Relaxed structures: I-42d CdGeAs2(110) on P63mc BeO(10-10)

1 cell of CdGeAs2(110) on 4 of BeO(10-10), with [1-1-1] along [2-42-3]; the film is strained by +3.6% and −4.5% in the plane and +1.1% along its normal. The learned potential PET-MAD placed the film on the substrate, for up to three pairs of terminations. DFT then relaxed up to 6 Å on each side of the interface, with the rest of the substrate held and the rest of the film rigid, and the same atoms of each slab alone.

The interface (22 As, 56 Be, 11 Cd, 11 Ge and 56 O atoms), relaxed in r2SCAN+rVV10:
156
Lattice="5.3774 4.3662 0 -5.3774 4.3662 0 0 0 51.84" pbc="T T F"
O -2.69 2.743 6.672
O -0.001 2.743 6.672
O 2.688 2.743 6.672
O -0.001 7.109 6.672
Be -2.69 4.226 6.895
Be -0.002 4.226 6.895
Be 2.687 4.226 6.895
Be -0.002 8.592 6.895
Be -1.345 2.197 7.306
Be 1.344 2.197 7.306
Be -1.345 6.563 7.306
Be 1.344 6.563 7.306
O -4.035 4.905 7.372
O -1.346 4.905 7.372
O 1.342 4.905 7.372
O 4.031 4.905 7.372
O -1.345 2.722 8.964
O 1.343 2.722 8.964
Be -4.033 4.351 8.995
Be -1.344 4.351 8.995
Be 1.344 4.351 8.995
Be 4.033 4.351 8.995
O -1.345 7.088 8.964
O 1.343 7.088 8.964
O 0 0.537 9.723
Be -2.689 2.193 9.716
Be 0 2.193 9.716
Be 2.688 2.193 9.716
O -2.689 4.903 9.723
O 0 4.903 9.723
O 2.689 4.903 9.723
Be 0 6.559 9.716
Be 0 0 11.277
O -2.689 2.716 11.277
O 0 2.716 11.277
O 2.689 2.716 11.277
Be -2.689 4.366 11.277
Be 0 4.366 11.277
Be 2.689 4.366 11.277
O 0 7.082 11.277
Be -1.344 2.183 12.054
Be 1.344 2.183 12.054
O -4.033 4.899 12.054
O -1.344 4.899 12.054
O 1.344 4.899 12.054
O 4.033 4.899 12.054
Be -1.344 6.549 12.054
Be 1.344 6.549 12.054
O -1.344 2.716 13.606
O 1.344 2.716 13.606
Be -4.033 4.366 13.606
Be -1.344 4.366 13.606
Be 1.344 4.366 13.606
Be 4.033 4.366 13.606
O -1.344 7.082 13.606
O 1.344 7.082 13.606
O 0 0.533 14.382
Be -2.689 2.183 14.382
Be 0 2.183 14.382
Be 2.689 2.183 14.382
O -2.689 4.899 14.382
O 0 4.899 14.382
O 2.689 4.899 14.382
Be 0 6.549 14.382
Be 0 0 15.934
O -2.689 2.716 15.934
O 0 2.716 15.934
O 2.689 2.716 15.934
Be -2.689 4.366 15.934
Be 0 4.366 15.934
Be 2.689 4.366 15.934
O 0 7.082 15.934
Be -1.344 2.183 16.71
Be 1.344 2.183 16.71
O -4.033 4.899 16.71
O -1.344 4.899 16.71
O 1.344 4.899 16.71
O 4.033 4.899 16.71
Be -1.344 6.549 16.71
Be 1.344 6.549 16.71
O -1.35 2.716 18.267
O 1.351 2.719 18.27
Be -4.026 4.376 18.279
Be -1.35 4.369 18.269
Be 1.349 4.376 18.272
Be 4.035 4.371 18.263
O -1.352 7.082 18.262
O 1.349 7.087 18.262
O 0 0.54 19.022
Be 0.008 2.173 19
O -0.018 4.901 19.027
O 2.702 4.902 19.027
Be -2.691 6.539 19.031
Be 0.003 6.544 19
Be 2.676 6.54 19.021
O -2.67 4.901 19.069
O -0.011 7.089 20.544
O -2.688 2.733 20.644
O -0.016 2.728 20.577
Be -5.354 4.38 20.63
Be 0.042 4.373 20.613
O 2.701 2.712 20.652
Be -2.724 4.374 20.709
Be 2.676 4.373 20.653
Be -1.347 2.074 21.092
O 1.348 4.914 21.241
Be -1.317 6.485 21.157
Be 1.325 2.115 21.311
O -4.044 4.941 21.312
O 4.036 4.934 21.343
Be 1.324 6.457 21.318
O -1.315 4.936 21.49
As 0.498 2.741 23.546
Ge -0.679 4.911 23.546
As 0.581 6.912 23.453
Cd 4.547 4.741 23.672
As -2.345 4.872 25.344
Ge 1.726 2.562 25.62
As 2.986 4.648 25.785
Cd 1.676 6.962 25.775
As 0.341 2.42 27.617
Cd -1.042 4.706 27.689
Ge 4.381 4.751 27.759
As 0.266 7.045 27.941
As 3.025 4.885 29.762
Cd 1.69 2.579 29.877
Ge 1.694 6.931 29.887
As -2.376 4.621 30.017
As 0.315 6.803 31.884
Ge -0.995 4.748 32.012
Cd 4.379 4.759 32.026
As 0.335 2.699 32.139
As -2.353 4.885 34.021
Ge 1.694 2.565 34.146
Cd 1.69 6.945 34.136
As 3.002 4.621 34.276
As 0.315 2.437 36.144
Ge 4.383 4.748 36.271
Cd -0.999 4.759 36.286
As 0.335 7.066 36.398
As 3.025 4.885 38.28
Cd 1.69 2.579 38.395
Ge 1.694 6.931 38.405
As -2.376 4.621 38.535
As 0.325 6.805 40.424
Ge -0.983 4.733 40.515
Cd 4.38 4.769 40.525
As 0.362 2.692 40.656
As -2.347 4.857 42.502
Ge 1.734 2.569 42.688
As 3.011 4.667 42.802
Cd 1.619 6.973 42.76
Ge 4.843 4.601 44.348
Cd -0.535 4.85 44.403
As 0.594 2.362 44.824
As 0.573 7.121 45.24

The strained slab of I-42d CdGeAs2(110) alone (22 As, 11 Cd and 11 Ge atoms), relaxed in r2SCAN+rVV10:
44
Lattice="5.3774 4.3662 0 -5.3774 4.3662 0 0 0 35.84" pbc="T T F"
As 0.635 6.756 6.798
As 0.666 2.791 7.238
Cd 4.933 4.671 7.656
Ge -0.471 4.923 7.726
As -2.299 4.837 9.262
Cd 1.688 6.872 9.281
Ge 1.801 2.574 9.373
As 3.115 4.63 9.564
As 0.43 2.437 11.392
Cd -0.916 4.729 11.552
Ge 4.476 4.759 11.553
As 0.414 7.062 11.632
As 3.098 4.873 13.537
Cd 1.764 2.567 13.652
Ge 1.768 6.92 13.662
As -2.302 4.61 13.792
As 0.388 6.792 15.659
Ge -0.921 4.737 15.787
Cd 4.452 4.748 15.802
As 0.409 2.688 15.914
As -2.279 4.873 17.796
Ge 1.768 2.554 17.921
Cd 1.764 6.934 17.911
As 3.075 4.61 18.051
As 0.388 2.425 19.919
Ge 4.456 4.737 20.046
Cd -0.925 4.748 20.061
As 0.409 7.054 20.173
As 3.098 4.873 22.055
Cd 1.764 2.567 22.17
Ge 1.768 6.92 22.18
As -2.302 4.61 22.31
As 0.399 6.793 24.199
Ge -0.909 4.721 24.29
Cd 4.454 4.758 24.3
As 0.436 2.681 24.431
As -2.274 4.846 26.277
Ge 1.808 2.558 26.463
Cd 1.692 6.962 26.535
As 3.085 4.656 26.577
Ge 4.916 4.59 28.123
Cd -0.461 4.838 28.178
As 0.667 2.35 28.599
As 0.647 7.11 29.015
